Relaxed structures: P42/mnm RuO2(110) on P63mc AlN(10-10)

3 cells of RuO2(110) on 4 of AlN(10-10), with [001] along [1-210]; the film is strained by +4.9% and −0.3% in the plane and −0.1% along its normal. The learned potential PET-MAD placed the film on the substrate, for up to three pairs of terminations. DFT then relaxed up to 6 Å on each side of the interface, with the rest of the substrate held and the rest of the film rigid, and the same atoms of each slab alone.

The interface (56 Al, 56 N, 48 O and 24 Ru atoms), relaxed in r2SCAN+rVV10:
184
Lattice="3.1016 0 0 0 19.8872 0 0 0 43.2" pbc="T T F"
N 3.1 3.088 6.605
N 3.1 8.06 6.605
N 3.1 13.031 6.605
N 3.1 18.003 6.605
Al 3.099 4.838 6.801
Al 3.099 9.81 6.801
Al 3.099 14.782 6.801
Al 3.099 19.753 6.801
N 1.548 0.605 7.434
Al 1.55 2.504 7.371
N 1.548 5.576 7.434
Al 1.55 7.476 7.371
N 1.548 10.548 7.434
Al 1.55 12.448 7.371
N 1.548 15.52 7.434
Al 1.55 17.42 7.371
N 1.55 3.065 9.244
N 1.55 8.037 9.244
N 1.55 13.008 9.244
N 1.55 17.98 9.244
Al 1.55 4.949 9.28
Al 1.55 9.921 9.28
Al 1.55 14.893 9.28
Al 1.55 19.865 9.28
N 3.1 0.586 10.131
Al 3.1 2.49 10.127
N 3.1 5.558 10.131
Al 3.1 7.461 10.127
N 3.1 10.53 10.131
Al 3.1 12.433 10.127
N 3.1 15.502 10.131
Al 3.1 17.405 10.127
N 0 3.066 11.925
Al 0 4.963 11.925
N 0 8.038 11.925
Al 0 9.935 11.925
N 0 13.01 11.925
Al 0 14.907 11.925
N 0 17.981 11.925
Al 0 19.879 11.925
N 1.551 0.58 12.821
Al 1.551 2.478 12.821
N 1.551 5.552 12.821
Al 1.551 7.449 12.821
N 1.551 10.524 12.821
Al 1.551 12.421 12.821
N 1.551 15.496 12.821
Al 1.551 17.393 12.821
N 1.551 3.066 14.611
Al 1.551 4.963 14.611
N 1.551 8.038 14.611
Al 1.551 9.935 14.611
N 1.551 13.01 14.611
Al 1.551 14.907 14.611
N 1.551 17.981 14.611
Al 1.551 19.879 14.611
N 0 0.58 15.507
Al 0 2.478 15.507
N 0 5.552 15.507
Al 0 7.449 15.507
N 0 10.524 15.507
Al 0 12.421 15.507
N 0 15.496 15.507
Al 0 17.393 15.507
N 0 3.066 17.297
Al 0 4.963 17.297
N 0 8.038 17.297
Al 0 9.935 17.297
N 0 13.01 17.297
Al 0 14.907 17.297
N 0 17.981 17.297
Al 0 19.879 17.297
N 1.551 0.58 18.193
Al 1.551 2.478 18.193
N 1.551 5.552 18.193
Al 1.551 7.449 18.193
N 1.551 10.524 18.193
Al 1.551 12.421 18.193
N 1.551 15.496 18.193
Al 1.551 17.393 18.193
Al 1.546 9.922 19.935
Al 1.562 0.004 20.035
N 1.565 3.076 19.988
Al 1.559 4.99 20.049
N 1.553 8.044 19.974
N 1.519 13.022 19.956
Al 1.541 14.902 19.977
N 1.559 17.973 19.982
N 3.096 10.553 20.766
Al 3.065 12.423 20.81
Al 0.016 2.503 20.901
Al 0.003 7.482 20.878
N 3.093 15.45 20.896
Al 0.008 17.363 20.852
N 0.013 0.569 20.981
N 0.008 5.602 20.979
Al 3.093 10.142 22.544
N 0.006 8.279 22.601
N 2.985 12.797 22.62
N 0.032 3.177 22.66
Al 3.078 14.677 22.658
N 0.024 17.839 22.661
Al 0.029 19.789 22.836
Al 0.019 5.142 22.892
Al 1.57 17.032 23.377
Al 1.583 2.482 23.459
Al 1.556 7.787 23.477
N 1.548 10.586 23.542
N 1.538 15.112 23.568
N 1.584 0.589 23.686
N 1.571 5.95 23.698
Al 1.399 12.524 23.731
O 1.573 9.53 24.605
O 1.608 3.422 24.942
O 1.651 17.374 25.046
O 0.262 12.857 25.224
O 0.046 7.8 25.747
Ru 1.715 14.197 25.832
Ru 1.621 0.411 25.878
Ru 1.599 6.547 25.877
O 0.076 19.135 25.942
O 0.067 1.597 25.979
Ru 0.038 9.699 26.002
O 0.049 5.372 26.072
O 0.149 15.322 26.132
Ru 0.059 3.487 26.153
Ru 0.105 17.253 26.211
O 1.597 9.929 27.18
O 1.611 3.502 27.316
O 1.655 17.161 27.355
O 1.672 13.628 27.746
O 1.622 6.877 27.849
O 1.632 0.315 27.873
O 0.079 11.528 29.032
Ru 0.097 13.555 29.036
Ru 0.084 0.294 29.105
O 0.076 4.901 29.144
Ru 0.079 6.91 29.09
O 0.073 8.916 29.141
Ru 1.623 10.219 29.108
O 0.095 15.579 29.106
O 0.077 2.301 29.174
Ru 1.626 3.598 29.188
Ru 1.644 16.875 29.196
O 0.092 18.181 29.218
O 1.636 0.288 30.349
O 1.636 6.917 30.349
O 1.636 13.546 30.349
O 1.636 3.6 31.055
O 1.636 10.229 31.055
O 1.636 16.858 31.055
Ru 1.635 0.289 32.298
O 0.084 1.572 32.283
Ru 0.085 3.602 32.271
O 0.085 5.631 32.282
Ru 1.635 6.919 32.298
O 0.084 8.201 32.283
Ru 0.085 10.231 32.271
O 0.085 12.26 32.282
Ru 1.635 13.548 32.298
O 0.084 14.831 32.283
Ru 0.085 16.86 32.271
O 0.085 18.889 32.282
O 1.635 3.601 33.49
O 1.635 10.23 33.49
O 1.635 16.86 33.49
O 1.635 0.286 34.238
O 1.635 6.915 34.238
O 1.635 13.544 34.238
Ru 1.634 3.605 35.346
Ru 1.634 10.234 35.346
Ru 1.634 16.863 35.346
Ru 0.079 0.289 35.527
O 0.082 2.346 35.508
O 0.084 4.863 35.509
Ru 0.079 6.918 35.527
O 0.082 8.975 35.508
O 0.084 11.492 35.509
Ru 0.079 13.547 35.527
O 0.082 15.604 35.508
O 0.084 18.121 35.509
O 1.628 0.289 36.6
O 1.628 6.919 36.6
O 1.628 13.548 36.6

The strained slab of P42/mnm RuO2(110) alone (48 O and 24 Ru atoms), relaxed in r2SCAN+rVV10:
72
Lattice="3.1016 0 0 0 19.8872 0 0 0 25.6" pbc="T T F"
O 1.633 3.624 6.923
O 1.633 10.254 6.923
O 1.633 16.884 6.923
O 0.084 1.57 8.028
Ru 0.082 3.625 7.987
O 0.083 5.68 8.028
O 0.083 8.199 8.028
Ru 0.082 10.254 7.987
O 0.083 12.309 8.028
O 0.083 14.829 8.028
Ru 0.083 16.883 7.987
O 0.083 18.939 8.027
Ru 1.634 0.311 8.179
Ru 1.634 6.94 8.178
Ru 1.634 13.569 8.178
O 1.633 3.625 9.305
O 1.633 10.254 9.305
O 1.633 16.883 9.305
O 1.634 0.309 10.024
O 1.634 6.938 10.024
O 1.634 13.568 10.024
Ru 0.084 0.31 11.238
O 0.083 2.331 11.221
Ru 1.634 3.624 11.209
O 0.083 4.917 11.222
Ru 0.084 6.939 11.238
O 0.083 8.96 11.221
Ru 1.634 10.253 11.209
O 0.083 11.547 11.222
Ru 0.084 13.568 11.238
O 0.083 15.589 11.221
Ru 1.634 16.882 11.209
O 0.083 18.176 11.222
O 1.635 0.31 12.447
O 1.635 6.939 12.447
O 1.635 13.569 12.447
O 1.635 3.623 13.153
O 1.635 10.252 13.153
O 1.635 16.881 13.153
Ru 1.634 0.312 14.396
O 0.083 1.595 14.382
Ru 0.084 3.624 14.369
O 0.084 5.654 14.38
Ru 1.634 6.941 14.396
O 0.083 8.224 14.382
Ru 0.084 10.253 14.369
O 0.084 12.283 14.38
Ru 1.634 13.57 14.396
O 0.083 14.853 14.382
Ru 0.084 16.883 14.369
O 0.084 18.912 14.38
O 1.634 3.624 15.588
O 1.634 10.253 15.588
O 1.634 16.882 15.588
O 1.634 0.309 16.336
O 1.634 6.938 16.336
O 1.634 13.567 16.336
Ru 1.633 3.628 17.444
Ru 1.633 10.257 17.444
Ru 1.633 16.886 17.444
Ru 0.078 0.312 17.626
O 0.081 2.369 17.606
O 0.082 4.886 17.607
Ru 0.078 6.941 17.626
O 0.081 8.998 17.606
O 0.082 11.515 17.607
Ru 0.078 13.57 17.626
O 0.081 15.627 17.606
O 0.082 18.144 17.607
O 1.627 0.312 18.699
O 1.627 6.941 18.699
O 1.627 13.57 18.699
